Relaxed structures from a DFT study of Ag substituting for Si at the Σ11 (113)[1-10] symmetric tilt grain boundary in fluorite CoSi2

They can include metastable forms and reference structures, such as a clean host or a free molecule. Learned potentials proposed many of the starting structures, and made any amorphous part.

A periodic cell (AgCo60Si119), relaxed in r2SCAN with the first 26 atoms held:
180
Lattice="9.3966 6.233 0 -5.638 6.233 0 0 0 24.167" pbc="T T T"
Si -1.751 3.025 0.036
Si 1.753 2.995 0.038
Si 3.632 9.229 0.038
Si 0.128 9.258 0.036
Si -3.774 4.719 1.103
Si 3.744 4.719 1.103
Si 0.012 4.784 1.135
Si 1.891 11.017 1.135
Si -1.89 6.442 1.382
Si 5.627 6.442 1.382
Si 0.009 0.153 1.489
Si 1.889 6.386 1.489
Si 1.903 6.186 22.574
Si 3.783 12.419 22.574
Si -1.891 6.326 22.694
Si 5.626 6.326 22.694
Co -0.003 2.228 22.853
Co 1.876 8.461 22.853
Si -3.765 4.527 23.04
Si 3.752 4.527 23.04
Si -0.001 4.692 23.037
Si 1.878 10.925 23.037
Co -3.831 6.83 24.094
Co 3.687 6.83 24.094
Co 0.06 6.886 24.142
Co 7.578 6.886 24.142
Co -1.873 4.111 2.029
Co 5.645 4.111 2.03
Co 1.87 4.046 2.053
Co 3.749 10.28 2.056
Si 1.883 1.766 2.282
Si 0 8.034 2.283
Si 3.761 8.001 2.286
Si 7.516 8.034 2.283
Si -0.013 3.493 3.284
Si 3.77 3.492 3.268
Si 1.866 9.732 3.294
Si 5.649 9.727 3.274
Co -1.874 7.446 3.446
Co 5.642 7.446 3.45
Co -0.002 1.218 3.477
Co 1.876 7.453 3.48
Si -1.878 5.206 4.048
Si 1.88 5.199 4.042
Si 5.644 5.207 4.049
Si 3.758 11.431 4.047
Si -3.752 6.882 4.711
Si -0.004 6.898 4.745
Si 3.763 6.889 4.724
Si 7.512 6.902 4.741
Co -3.754 4.636 5.25
Co -0.005 4.643 5.247
Co 3.766 4.636 5.234
Co 1.878 10.882 5.266
Si -0.003 2.335 5.544
Si -1.868 8.563 5.535
Si 5.644 8.566 5.54
Si 1.874 8.573 5.554
Si 1.883 4.049 6.4
Si -1.874 4.077 6.442
Si 5.629 4.086 6.443
Si 3.762 10.314 6.429
Co 1.888 1.741 6.706
Co 3.759 8.004 6.721
Co 0 8.013 6.757
Co 7.514 8.013 6.756
Si -3.747 5.737 7.249
Si 0.021 5.749 7.244
Si 3.738 5.756 7.223
Si 7.514 5.762 7.256
Si 0.005 1.209 7.927
Si -1.872 7.426 7.939
Si 5.629 7.464 7.95
Si 1.88 7.463 7.972
Co 1.89 5.104 8.411
Co -1.85 5.194 8.514
Co 5.595 5.241 8.505
Co 3.771 11.445 8.506
Si 1.895 2.823 8.657
Si -1.877 2.907 8.739
Si 3.779 9.135 8.661
Si -0.032 9.177 8.718
Si -3.664 4.631 9.697
Si -0.045 4.626 9.737
Si 3.816 4.604 9.743
Si 1.803 10.98 9.675
Co 1.902 8.791 9.938
Co 0.013 2.308 9.979
Co -1.887 8.48 9.991
Co 5.612 8.553 10.009
Si -0.027 0.081 10.503
Si -1.838 6.153 10.639
Si 5.619 6.185 10.627
Ag 1.813 6.345 10.624
Co 1.891 3.834 10.732
Co 3.783 10.299 10.777
Si 1.891 1.527 10.935
Si 3.727 7.878 10.937
Si 7.512 7.969 10.958
Si 0.038 8.095 10.952
Co 7.601 5.692 12.018
Si 0.047 3.226 12.127
Si 3.708 3.21 12.119
Co -3.837 5.632 12.081
Si 2.001 9.533 12.121
Si 5.498 9.472 12.126
Co -0.074 5.539 12.212
Co 3.815 5.542 12.179
Si 1.867 1.491 13.223
Si 0.004 7.721 13.185
Si 3.749 7.693 13.21
Si 7.531 7.771 13.196
Si -1.904 6.04 13.528
Si 5.667 6.053 13.505
Si 1.872 6.055 13.56
Si 3.745 12.33 13.585
Co -1.889 8.364 14.133
Co 1.884 8.429 14.126
Co 5.634 8.392 14.122
Co 0.009 2.174 14.162
Si 3.767 4.444 14.385
Si -3.764 4.458 14.389
Si -0.015 4.467 14.397
Si 1.875 10.707 14.384
Si -1.886 2.757 15.373
Si 1.887 2.758 15.383
Si -0.008 8.984 15.354
Si 3.762 8.979 15.373
Co -1.9 5.028 15.581
Co 1.885 5.028 15.589
Co 5.644 5.034 15.561
Co 3.754 11.259 15.577
Si -1.882 7.275 16.149
Si 1.879 7.282 16.124
Si 5.634 7.28 16.137
Si 0 1.045 16.151
Si -3.765 5.583 16.848
Si -0.006 5.594 16.811
Si 3.766 5.582 16.833
Si 7.514 5.596 16.822
Co 0 7.847 17.338
Co 3.758 7.839 17.348
Co 7.513 7.845 17.346
Co 1.88 1.607 17.355
Si 5.634 3.917 17.64
Si 3.761 10.143 17.646
Si -1.891 3.917 17.653
Si 1.885 3.912 17.651
Si -0.002 2.188 18.522
Si -1.876 8.414 18.53
Si 1.879 8.419 18.516
Si 5.637 8.413 18.531
Co -0.001 4.496 18.817
Co 1.88 10.727 18.819
Co -3.765 4.477 18.865
Co 3.762 4.478 18.857
Si -3.767 6.735 19.345
Si 0.007 6.74 19.334
Si 3.75 6.734 19.339
Si 7.522 6.738 19.339
Si 5.645 5.05 20.043
Si -1.875 5.051 20.044
Si 1.875 5.05 20.038
Si 3.75 11.283 20.044
Co -0.002 1.068 20.594
Co -1.876 7.289 20.593
Co 1.878 7.299 20.592
Co 5.639 7.287 20.594
Si 3.765 3.344 20.829
Si -0.008 3.384 20.764
Si 1.872 9.614 20.765
Si 5.642 9.575 20.833
Si 1.951 1.623 21.767
Si -0.079 7.878 21.783
Si 3.829 7.855 21.766
Si 7.437 7.877 21.786
Co 1.85 3.908 22.083
Co -1.854 3.959 22.098
Co 5.663 3.959 22.099
Co 3.729 10.14 22.086

A periodic cell (AgCo60Si119), relaxed in r2SCAN with the first 26 atoms held:
180
Lattice="9.3966 6.233 0 -5.638 6.233 0 0 0 24.167" pbc="T T T"
Si -1.751 3.025 0.036
Si 1.753 2.995 0.038
Si 3.632 9.229 0.038
Si 0.128 9.258 0.036
Si -3.774 4.719 1.103
Si 3.744 4.719 1.103
Si 0.012 4.784 1.135
Si 1.891 11.017 1.135
Si -1.89 6.442 1.382
Si 5.627 6.442 1.382
Si 0.009 0.153 1.489
Si 1.889 6.386 1.489
Si 1.903 6.186 22.574
Si 3.783 12.419 22.574
Si -1.891 6.326 22.694
Si 5.626 6.326 22.694
Co -0.003 2.228 22.853
Co 1.876 8.461 22.853
Si -3.765 4.527 23.04
Si 3.752 4.527 23.04
Si -0.001 4.692 23.037
Si 1.878 10.925 23.037
Co -3.831 6.83 24.094
Co 3.687 6.83 24.094
Co 0.06 6.886 24.142
Co 7.578 6.886 24.142
Co -1.873 4.113 2.032
Co 5.645 4.112 2.032
Co 1.869 4.05 2.055
Co 3.749 10.281 2.053
Si 1.883 1.771 2.285
Si 0 8.036 2.283
Si 3.761 8.002 2.282
Si 7.516 8.037 2.283
Si -0.012 3.503 3.294
Si 3.767 3.499 3.277
Si 1.869 9.732 3.288
Si 5.647 9.734 3.277
Co -1.875 7.449 3.449
Co 5.641 7.451 3.447
Co -0.002 1.223 3.478
Co 1.878 7.453 3.477
Si 1.877 5.2 4.049
Si 5.64 5.21 4.05
Si 3.76 11.438 4.042
Si -1.876 5.21 4.052
Si -3.753 6.897 4.722
Si -0.005 6.903 4.737
Si 3.765 6.891 4.721
Si 7.511 6.905 4.738
Co -3.756 4.651 5.249
Co 3.759 4.643 5.252
Co -0.003 4.651 5.267
Co 1.883 10.885 5.254
Si -0.004 2.345 5.55
Si -1.874 8.569 5.545
Si 1.881 8.577 5.541
Si 5.64 8.573 5.535
Si -1.887 4.091 6.447
Si 1.879 4.076 6.438
Si 5.642 4.084 6.432
Si 3.763 10.312 6.43
Co 1.877 1.765 6.721
Co 0.01 8.015 6.744
Co 3.76 8.004 6.717
Co 7.51 8.019 6.747
Si 3.757 5.758 7.242
Si 7.541 5.765 7.239
Si -3.773 5.759 7.251
Si -0.005 5.767 7.252
Si 1.886 7.452 7.941
Si 5.634 7.452 7.939
Si -0.004 1.22 7.951
Si -1.877 7.476 7.96
Co -1.908 5.223 8.515
Co 1.879 5.219 8.506
Co 5.661 5.227 8.483
Co 3.762 11.419 8.515
Si -1.929 2.922 8.721
Si 1.88 2.892 8.688
Si 3.766 9.103 8.675
Si 0.047 9.168 8.709
Si -3.678 4.582 9.736
Si -0.061 4.659 9.65
Si 3.837 4.692 9.682
Si 1.807 10.858 9.687
Co -0.086 2.433 9.93
Co -1.781 8.705 9.921
Co 5.593 8.502 10.009
Co 1.922 8.569 9.996
Si 1.847 6.307 10.505
Si 9.289 6.293 10.487
Si 5.658 6.168 10.604
Si -1.81 6.087 10.658
Co 1.875 4.051 10.775
Co 3.768 10.241 10.776
Ag 1.913 1.35 10.879
Si 0 7.983 10.943
Si 3.756 7.787 10.96
Si 7.505 7.986 10.96
Co 7.575 5.626 12.015
Co 0.074 5.655 12.04
Si 3.632 3.245 12.088
Si 0.132 3.267 12.097
Co 3.696 5.615 12.062
Si 5.528 9.388 12.145
Si 1.99 9.475 12.122
Co -3.805 5.444 12.278
Si 0.003 7.748 13.18
Si 3.746 7.685 13.23
Si 7.534 7.723 13.192
Si 1.865 1.376 13.258
Si -1.854 5.997 13.506
Si 5.643 6.005 13.46
Si 1.866 6.084 13.576
Si 3.731 12.277 13.592
Co 0.022 2.173 14.118
Co 5.634 8.303 14.145
Co -1.904 8.356 14.095
Co 1.881 8.419 14.139
Si 3.753 4.434 14.349
Si -3.756 4.391 14.409
Si 0.004 4.453 14.37
Si 1.867 10.69 14.39
Si -1.882 2.728 15.36
Si 1.889 2.733 15.374
Si -0.021 8.968 15.357
Si 3.769 8.964 15.383
Co 5.62 5.012 15.539
Co -1.867 5 15.567
Co 1.883 5.013 15.566
Co 3.747 11.235 15.596
Si 0.006 1.03 16.127
Si -1.884 7.256 16.126
Si 1.878 7.269 16.133
Si 5.634 7.25 16.166
Si -3.751 5.567 16.824
Si 0.003 5.582 16.814
Si 3.759 5.567 16.833
Si 7.5 5.577 16.815
Co 1.884 1.592 17.348
Co -0.006 7.834 17.331
Co 7.521 7.828 17.339
Co 3.756 7.823 17.354
Si -1.882 3.9 17.648
Si 1.885 3.899 17.642
Si 5.628 3.906 17.635
Si 3.76 10.127 17.657
Si 0.004 2.176 18.515
Si -1.877 8.404 18.527
Si 1.873 8.41 18.517
Si 5.642 8.405 18.528
Co 0.005 4.486 18.816
Co 1.872 10.72 18.817
Co -3.758 4.472 18.853
Co 3.759 4.469 18.855
Si -3.766 6.728 19.342
Si 0.006 6.731 19.332
Si 3.749 6.726 19.345
Si 7.525 6.731 19.338
Si -1.871 5.045 20.039
Si 1.876 5.045 20.038
Si 5.641 5.045 20.044
Si 3.751 11.278 20.036
Co -0.001 1.062 20.593
Co -1.875 7.283 20.592
Co 1.877 7.296 20.593
Co 5.64 7.285 20.591
Si 3.764 3.339 20.829
Si -0.005 3.378 20.763
Si 1.87 9.611 20.764
Si 5.644 9.574 20.829
Si 1.951 1.621 21.764
Si -0.079 7.876 21.784
Si 3.83 7.854 21.766
Si 7.438 7.876 21.784
Co 1.85 3.906 22.084
Co -1.855 3.958 22.096
Co 5.662 3.957 22.099
Co 3.729 10.14 22.082

A periodic cell (AgCo60Si119), relaxed in r2SCAN with the first 26 atoms held:
180
Lattice="9.3966 6.233 0 -5.638 6.233 0 0 0 24.167" pbc="T T T"
Si -1.751 3.025 0.036
Si 1.753 2.995 0.038
Si 3.632 9.229 0.038
Si 0.128 9.258 0.036
Si -3.774 4.719 1.103
Si 3.744 4.719 1.103
Si 0.012 4.784 1.135
Si 1.891 11.017 1.135
Si -1.89 6.442 1.382
Si 5.627 6.442 1.382
Si 0.009 0.153 1.489
Si 1.889 6.386 1.489
Si 1.903 6.186 22.574
Si 3.783 12.419 22.574
Si -1.891 6.326 22.694
Si 5.626 6.326 22.694
Co -0.003 2.228 22.853
Co 1.876 8.461 22.853
Si -3.765 4.527 23.04
Si 3.752 4.527 23.04
Si -0.001 4.692 23.037
Si 1.878 10.925 23.037
Co -3.831 6.83 24.094
Co 3.687 6.83 24.094
Co 0.06 6.886 24.142
Co 7.578 6.886 24.142
Co 1.868 4.045 2.049
Co -1.873 4.111 2.031
Co 5.644 4.108 2.028
Co 3.751 10.279 2.051
Si 1.881 1.766 2.285
Si -0.002 8.031 2.281
Si 3.762 8.001 2.286
Si 7.516 8.034 2.285
Si -0.013 3.493 3.287
Si 3.765 3.484 3.261
Si 1.869 9.72 3.276
Si 5.648 9.727 3.277
Co -1.877 7.442 3.446
Co -0.003 1.217 3.481
Co 1.876 7.448 3.477
Co 5.642 7.448 3.451
Si 1.867 5.196 4.036
Si 5.638 5.205 4.043
Si 3.765 11.431 4.04
Si -1.879 5.201 4.052
Si -3.753 6.886 4.723
Si -0.008 6.89 4.73
Si 3.764 6.883 4.721
Si 7.511 6.896 4.745
Co 3.745 4.629 5.22
Co 1.888 10.87 5.233
Co -3.756 4.637 5.251
Co -0.005 4.639 5.255
Si -0.003 2.336 5.549
Si -1.878 8.558 5.537
Si 1.872 8.566 5.543
Si 5.639 8.56 5.552
Si 5.631 4.036 6.373
Si -1.882 4.078 6.444
Si 1.879 4.064 6.422
Si 3.758 10.303 6.425
Co 1.879 1.759 6.724
Co -0.003 7.984 6.747
Co 3.747 7.992 6.72
Co 7.522 8.016 6.758
Si -3.766 5.749 7.248
Si 0.011 5.739 7.248
Si 3.732 5.741 7.216
Si 7.533 5.755 7.219
Si 0.001 1.209 7.946
Si -1.884 7.443 7.947
Si 1.88 7.426 7.947
Si 5.632 7.442 7.963
Co 5.629 5.135 8.324
Co -1.872 5.221 8.502
Co 1.871 5.178 8.506
Co 3.756 11.435 8.504
Si -1.878 2.925 8.732
Si 1.883 2.863 8.68
Si -0.002 9.117 8.723
Si 3.754 9.115 8.667
Si 3.845 4.59 9.64
Si 1.791 10.843 9.617
Si -0.079 4.626 9.691
Si -3.687 4.68 9.701
Co 0.013 2.329 9.998
Co -1.904 8.517 10.016
Co 1.92 8.561 9.996
Co 5.615 8.687 9.961
Si 1.867 6.289 10.51
Si 9.331 6.296 10.519
Si -1.861 6.17 10.621
Ag 5.664 6.051 10.719
Co 1.871 4.01 10.758
Co 3.749 10.269 10.765
Si 1.868 1.556 10.949
Si 3.808 7.768 10.924
Si 7.471 7.945 10.936
Si 0.016 7.959 10.957
Co 0.054 5.646 12.023
Si 3.598 3.223 12.134
Si 0.098 3.256 12.119
Co -3.82 5.617 12.074
Si 2.059 9.469 12.142
Si 5.502 9.466 12.114
Co 3.531 5.562 12.228
Co 7.753 5.597 12.235
Si 1.868 1.489 13.221
Si 3.74 7.697 13.22
Si 0.014 7.78 13.192
Si 7.538 7.757 13.191
Si -1.874 6.048 13.475
Si 5.652 6.029 13.473
Si 1.828 6.12 13.643
Si 3.794 12.357 13.661
Co -1.887 8.369 14.129
Co 5.63 8.388 14.117
Co 0.014 2.227 14.152
Co 1.885 8.439 14.166
Si -3.754 4.454 14.381
Si -0.008 4.498 14.382
Si 3.744 4.458 14.396
Si 1.896 10.727 14.399
Si -1.892 2.762 15.361
Si 1.897 2.768 15.391
Si -0.015 9.003 15.368
Si 3.772 8.996 15.382
Co -1.884 5.045 15.55
Co 1.864 5.037 15.616
Co 5.63 5.042 15.562
Co 3.786 11.27 15.622
Si 0.001 1.064 16.142
Si 5.636 7.287 16.136
Si -1.881 7.288 16.151
Si 1.882 7.292 16.152
Si -0.018 5.608 16.831
Si 3.763 5.589 16.843
Si 7.513 5.603 16.816
Si -3.739 5.593 16.857
Co -0.002 7.86 17.346
Co 7.515 7.856 17.34
Co 1.883 1.614 17.357
Co 3.764 7.843 17.357
Si -1.885 3.926 17.64
Si 5.632 3.931 17.646
Si 1.882 3.916 17.664
Si 3.769 10.144 17.663
Si -0.002 2.193 18.522
Si -1.876 8.421 18.536
Si 1.881 8.426 18.523
Si 5.643 8.418 18.533
Co -0.006 4.502 18.825
Co 1.881 10.735 18.82
Co -3.751 4.481 18.868
Co 3.76 4.484 18.864
Si -3.766 6.739 19.345
Si 0.007 6.746 19.338
Si 3.752 6.739 19.346
Si 7.525 6.745 19.334
Si 1.872 5.055 20.044
Si 5.646 5.054 20.045
Si 3.756 11.287 20.043
Si -1.872 5.055 20.052
Co -0.001 1.069 20.594
Co -1.877 7.292 20.596
Co 1.88 7.303 20.595
Co 5.642 7.29 20.595
Si 3.765 3.347 20.833
Si -0.008 3.385 20.767
Si 1.872 9.619 20.765
Si 5.646 9.577 20.834
Si 1.951 1.624 21.769
Si -0.079 7.88 21.786
Si 3.832 7.856 21.77
Si 7.438 7.878 21.787
Co 1.85 3.908 22.084
Co -1.854 3.959 22.102
Co 5.663 3.961 22.098
Co 3.73 10.141 22.084

A slab (AgCo60Si119, net moment 1.2 μB), relaxed in r2SCAN with the first 26 atoms held:
180
Lattice="9.3966 6.233 0 -5.638 6.233 0 0 0 36.9" pbc="T T F"
Si 1.898 6.158 16.86
Si 3.777 12.391 16.86
Si -1.894 6.297 16.988
Si 5.623 6.297 16.988
Co -0.006 2.196 17.152
Co 1.874 8.429 17.152
Si -3.769 4.502 17.34
Si 3.748 4.502 17.34
Si -0.004 4.662 17.339
Si 1.875 10.895 17.339
Co -3.834 6.801 18.39
Co 3.683 6.801 18.39
Co 0.057 6.857 18.439
Co 7.574 6.857 18.439
Si -1.757 2.994 18.504
Si 1.75 2.966 18.503
Si 0.123 9.226 18.504
Si 3.63 9.199 18.503
Si -3.775 4.689 19.567
Si 3.742 4.689 19.567
Si 0.009 4.753 19.599
Si 1.889 10.986 19.599
Si -1.894 6.41 19.857
Si 5.624 6.41 19.857
Si 0.006 0.122 19.954
Si 1.886 6.355 19.954
Si -0.135 3.398 6.512
Si 1.832 9.527 6.495
Co 0.009 5.631 6.803
Co 7.48 5.562 6.831
Ag -3.779 7.411 6.849
Si 0.074 7.92 7.243
Si 7.56 7.862 7.178
Si 3.633 7.977 7.269
Si -1.813 6.145 7.967
Si 5.672 6.125 7.99
Si 1.873 6.207 7.966
Si 3.648 12.382 8.018
Co 5.615 8.381 8.258
Co 0.06 2.182 8.393
Co -1.883 8.418 8.36
Co 1.862 8.45 8.594
Si -3.769 4.382 8.717
Si 3.744 4.423 8.728
Si 0.007 4.466 8.755
Si 1.874 10.687 8.794
Si -1.873 2.71 9.534
Si 1.894 2.73 9.632
Si -0.076 8.968 9.621
Si 3.801 8.968 9.623
Co -1.915 4.991 9.912
Co 1.881 5.008 9.941
Co 5.601 5.024 9.945
Co 3.791 11.238 9.96
Si 5.638 7.296 10.335
Si 0.014 1.036 10.392
Si -1.898 7.268 10.353
Si 1.863 7.235 10.457
Si -0.028 5.571 11.126
Si 7.508 5.58 11.134
Si -3.75 5.569 11.178
Si 3.747 5.569 11.169
Co 1.885 1.592 11.622
Co -0.035 7.814 11.615
Co 3.778 7.825 11.612
Co 7.508 7.832 11.564
Si -1.895 3.877 11.949
Si 1.882 3.875 11.958
Si 5.619 3.869 11.968
Si 3.773 10.107 11.974
Si -0.012 2.163 12.792
Si -1.888 8.393 12.831
Si 1.869 8.391 12.798
Si 5.65 8.392 12.815
Co -0.009 4.466 13.116
Co 1.874 10.697 13.114
Co -3.758 4.446 13.181
Co 3.753 4.45 13.176
Si -3.767 6.709 13.62
Si -0.002 6.713 13.625
Si 3.753 6.712 13.618
Si 7.52 6.721 13.591
Si -1.876 5.024 14.346
Si 1.864 5.025 14.341
Si 5.641 5.025 14.343
Si 3.745 11.258 14.342
Co -0.009 1.045 14.873
Co -1.882 7.261 14.889
Co 1.876 7.279 14.876
Co 5.641 7.26 14.876
Si 3.76 3.314 15.135
Si -0.011 3.355 15.061
Si 5.642 9.544 15.136
Si 1.87 9.589 15.062
Si 1.942 1.593 16.057
Si 3.828 7.827 16.054
Si 7.437 7.849 16.07
Si -0.082 7.851 16.075
Co -1.857 3.929 16.4
Co 1.844 3.88 16.382
Co 5.661 3.93 16.397
Co 3.725 10.111 16.383
Co 1.869 4.016 20.518
Co -1.877 4.079 20.499
Co 5.641 4.079 20.499
Co 3.748 10.249 20.518
Si 1.878 1.738 20.759
Si -0.006 8 20.758
Si 3.758 7.971 20.759
Si 7.511 8 20.757
Si -0.013 3.453 21.746
Si 3.764 3.459 21.745
Si 1.866 9.687 21.746
Si 5.643 9.692 21.745
Co -0.004 1.18 21.95
Co -1.881 7.415 21.93
Co 1.876 7.413 21.95
Co 5.636 7.415 21.93
Si -1.888 5.171 22.521
Si 1.877 5.164 22.509
Si 5.63 5.171 22.521
Si 3.756 11.397 22.509
Si -3.758 6.849 23.203
Si 3.76 6.849 23.203
Si -0.006 6.862 23.221
Si 7.511 6.862 23.221
Co -3.765 4.594 23.724
Co -0.001 4.602 23.704
Co 3.753 4.594 23.724
Co 1.878 10.835 23.704
Si -0.01 2.302 24.013
Si -1.891 8.521 24.029
Si 1.87 8.535 24.013
Si 5.626 8.521 24.03
Si -1.874 4.028 24.89
Si 1.869 4.01 24.887
Si 5.643 4.028 24.89
Si 3.748 10.243 24.887
Co 1.844 1.705 25.224
Co 3.723 7.938 25.224
Co 0.012 7.976 25.238
Co 7.529 7.976 25.238
Si -3.77 5.706 25.711
Si 0.033 5.729 25.675
Si 3.747 5.706 25.711
Si 7.55 5.729 25.675
Si -1.886 7.408 26.418
Si 5.632 7.408 26.418
Si -0.024 1.168 26.505
Si 1.855 7.401 26.505
Co 1.842 5.126 26.947
Co -1.815 5.177 26.904
Co 5.702 5.177 26.904
Co 3.721 11.359 26.947
Si 1.808 2.825 27.175
Si -1.876 2.876 27.232
Si 0.004 9.109 27.232
Si 3.688 9.058 27.176
Si -3.681 4.613 28.012
Si 3.836 4.613 28.012
Si -0.068 4.551 28.167
Si 1.812 10.784 28.167
Co -1.944 8.6 28.337
Co 5.573 8.6 28.338
Co -0.043 2.3 28.575
Co 1.837 8.533 28.575
Si 0.01 0.061 28.933
Si -1.862 6.332 28.938
Si 1.89 6.294 28.933
Si 5.655 6.332 28.938
Co 1.913 3.968 29.23
Co 3.792 10.201 29.23
Si -0.124 8.047 29.569
Si 7.393 8.047 29.569
Si 1.911 1.695 29.65
Si 3.79 7.928 29.65
Co -3.762 5.688 29.964
Co 3.756 5.688 29.964
Si 3.923 3.506 30.415
Si 5.802 9.739 30.415

A slab (AgCo60Si119, net moment 1.4 μB), relaxed in r2SCAN with the first 26 atoms held:
180
Lattice="9.3966 6.233 0 -5.638 6.233 0 0 0 36.9" pbc="T T F"
Si 1.898 6.158 16.86
Si 3.777 12.391 16.86
Si -1.894 6.297 16.988
Si 5.623 6.297 16.988
Co -0.006 2.196 17.152
Co 1.874 8.429 17.152
Si -3.769 4.502 17.34
Si 3.748 4.502 17.34
Si -0.004 4.662 17.339
Si 1.875 10.895 17.339
Co -3.834 6.801 18.39
Co 3.683 6.801 18.39
Co 0.057 6.857 18.439
Co 7.574 6.857 18.439
Si -1.757 2.994 18.504
Si 1.75 2.966 18.503
Si 0.123 9.226 18.504
Si 3.63 9.199 18.503
Si -3.775 4.689 19.567
Si 3.742 4.689 19.567
Si 0.009 4.753 19.599
Si 1.889 10.986 19.599
Si -1.894 6.41 19.857
Si 5.624 6.41 19.857
Si 0.006 0.122 19.954
Si 1.886 6.355 19.954
Si -0.045 3.308 6.502
Si 1.834 9.542 6.502
Co 0.043 5.593 6.836
Co 7.561 5.593 6.836
Si 0.107 7.9 7.226
Si 7.625 7.901 7.226
Si 1.733 1.738 7.258
Si 3.612 7.972 7.258
Si -1.783 6.137 7.972
Si 5.735 6.137 7.972
Si -5.604 6.228 7.971
Si 1.913 6.228 7.971
Co -1.922 8.365 8.243
Co 5.595 8.365 8.242
Co -0.019 2.237 8.615
Co 1.861 8.47 8.615
Si -3.781 4.382 8.699
Si 3.736 4.382 8.699
Si 0.026 4.478 8.771
Si 1.905 10.711 8.771
Si -1.976 2.723 9.588
Si 1.93 2.734 9.624
Si -0.097 8.956 9.588
Si 3.809 8.967 9.623
Co -1.923 5.004 9.905
Co 1.917 5.004 9.946
Co 5.594 5.004 9.905
Co 3.797 11.237 9.946
Si -1.897 7.276 10.334
Si 5.621 7.276 10.334
Si -0.006 0.996 10.457
Si 1.873 7.229 10.457
Si -0.017 5.571 11.12
Si 7.501 5.571 11.12
Si -3.75 5.572 11.176
Si 3.767 5.572 11.176
Co 1.9 1.593 11.616
Co -0.039 7.819 11.598
Co 3.779 7.826 11.616
Co 7.478 7.819 11.598
Si -1.896 3.874 11.955
Si 1.89 3.88 11.966
Si 5.621 3.874 11.955
Si 3.769 10.113 11.966
Si -0.014 2.16 12.794
Si -1.883 8.397 12.834
Si 1.866 8.394 12.794
Si 5.634 8.397 12.834
Co -0.008 4.467 13.11
Co 1.871 10.7 13.11
Co -3.758 4.452 13.177
Co 3.759 4.453 13.177
Si -3.767 6.714 13.621
Si 0 6.716 13.613
Si 3.751 6.714 13.621
Si 7.517 6.716 13.613
Si -1.875 5.024 14.346
Si 1.865 5.026 14.338
Si 5.642 5.024 14.346
Si 3.744 11.259 14.338
Co -0.007 1.048 14.874
Co -1.88 7.261 14.885
Co 1.873 7.281 14.874
Co 5.638 7.261 14.885
Si 3.762 3.315 15.136
Si -0.011 3.357 15.059
Si 5.642 9.548 15.136
Si 1.868 9.591 15.059
Si 1.946 1.595 16.057
Si 3.825 7.828 16.057
Si -0.081 7.85 16.075
Si 7.436 7.85 16.076
Co -1.856 3.929 16.399
Co 1.845 3.88 16.38
Co 5.661 3.929 16.399
Co 3.724 10.113 16.38
Co 1.868 4.016 20.517
Co -1.876 4.077 20.497
Co 5.64 4.077 20.499
Co 3.748 10.249 20.519
Si 1.878 1.738 20.763
Si -0.008 7.998 20.758
Si 3.758 7.971 20.761
Si 7.515 7.999 20.759
Si -0.012 3.448 21.744
Si 3.763 3.459 21.745
Si 1.865 9.687 21.747
Si 5.645 9.69 21.741
Co -1.884 7.413 21.933
Co 1.875 7.413 21.948
Co 5.64 7.412 21.926
Co -0.001 1.177 21.956
Si -1.886 5.169 22.518
Si 1.879 5.163 22.509
Si 5.629 5.169 22.521
Si 3.754 11.395 22.513
Si 3.76 6.847 23.193
Si -3.757 6.852 23.22
Si -0.007 6.857 23.218
Si 7.513 6.858 23.222
Co -3.763 4.59 23.719
Co 0.002 4.595 23.698
Co 3.753 4.594 23.724
Co 1.87 10.832 23.71
Si 0 2.297 24.024
Si -1.891 8.524 24.029
Si 1.868 8.533 24.014
Si 5.63 8.519 24.022
Si -1.872 4.019 24.879
Si 1.871 4.012 24.895
Si 5.637 4.026 24.91
Si 3.749 10.245 24.88
Co 3.728 7.934 25.211
Co 0.004 7.974 25.232
Co 7.527 7.971 25.239
Co 1.863 1.72 25.251
Si -3.765 5.714 25.695
Si 0.03 5.724 25.667
Si 3.736 5.703 25.713
Si 7.536 5.725 25.687
Si -1.868 7.419 26.446
Si 5.625 7.413 26.416
Si -0.015 1.185 26.503
Si 1.855 7.397 26.484
Co 1.84 5.116 26.947
Co -1.819 5.17 26.886
Co 5.669 5.189 26.926
Co 3.738 11.385 26.927
Si 3.706 9.077 27.144
Si 1.869 2.814 27.219
Si -1.879 2.873 27.23
Si 0.002 9.095 27.238
Si -3.692 4.611 28.004
Si 3.813 4.612 28.039
Si 1.827 10.816 28.119
Si -0.075 4.551 28.155
Co 5.571 8.609 28.333
Co -1.903 8.569 28.439
Co 1.911 8.585 28.455
Co -0.041 2.308 28.576
Si -0.012 0.07 28.921
Si -1.983 6.3 28.865
Si 1.876 6.331 28.911
Si 5.612 6.351 28.937
Co 1.889 3.977 29.241
Co 3.782 10.222 29.214
Si 7.388 8.055 29.568
Si 1.873 1.702 29.695
Si 3.781 7.962 29.66
Co -3.805 5.682 29.991
Co 3.711 5.724 30.002
Ag -0.045 7.721 30.006
Si 3.871 3.538 30.395
Si 5.769 9.723 30.42
